Monoclinic Cd2SnGeP2Bi2 from first principles

This crystal was built from CdSnPAs (I212121; itself a constructed crystal) by replacing 50% of the Sn by Ge in an ordered pattern, then replacing As by Bi.

r2SCAN: meta-GGA DFT (our DFT code), gave the structure
PBEsol: plane-wave DFT (our DFT code), relaxed for itself
PET-OMat-S: machine-learned potential, relaxed for itself

Computing times, on virtual CPUs of a shared AMD EPYC server
Method | k-points | One run
r2SCAN (our DFT code) | 6×6×6 | 3 min on 1 CPU
r2SCAN (GPAW) | 6×6×6 | not given
PBEsol (our DFT code) | 6×6×6 | 2 min on 1 CPU
TASK (GPAW) | 6×6×6 | not given
LMBJ (VASP) | 6×6×6 | not given
HSE06 (VASP) | 3×3×3 | not given
PET-OMat-S | n/a | under 1 s on 1 CPU
One run is the wall time to compute the 8-atom cell from scratch, at fixed geometry with those k-points, plus any analysis of its bands, orbitals and charges, which differs between methods.

The formation energy's elemental references include orthorhombic P.

Property | Method and value
Formation energy (eV/atom) | r2SCAN gives 0.025, PBEsol gives 0.084, PET-OMat-S gives 0.064
Volume per atom (Å³) | r2SCAN gives 29.50, PBEsol gives 28.86, PET-OMat-S gives 30.65
Bulk modulus (GPa) | PBEsol gives 48, PET-OMat-S gives 41
Shear modulus (GPa) | PBEsol gives 17, PET-OMat-S gives 15
Debye temperature from elasticity (K) | PBEsol gives 176, PET-OMat-S gives 169
Highest TO phonon at Γ (cm⁻¹) | PBEsol gives 310, PET-OMat-S gives 296

It has no band gap in r2SCAN.

At 0 K, PBEsol finds no imaginary vibration at the zone centre. In r2SCAN it is unstable against its elements.

{"space_group": "C2 (No. 5)", "abc_angstrom": [8.666, 12.404, 6.015], "angles": [90, 133.12, 90], "sites": [["P", "4c", 0.2157, 0.2463, 0.4774], ["Bi", "4c", 0.2704, 0.5059, 0.0012], ["Cd", "2b", 0, 0.6534, 0.5], ["Cd", "2a", 0, 0.8364, 0], ["Ge", "2b", 0, 0.1363, 0.5], ["Sn", "2a", 0, 0.3697, 0]]}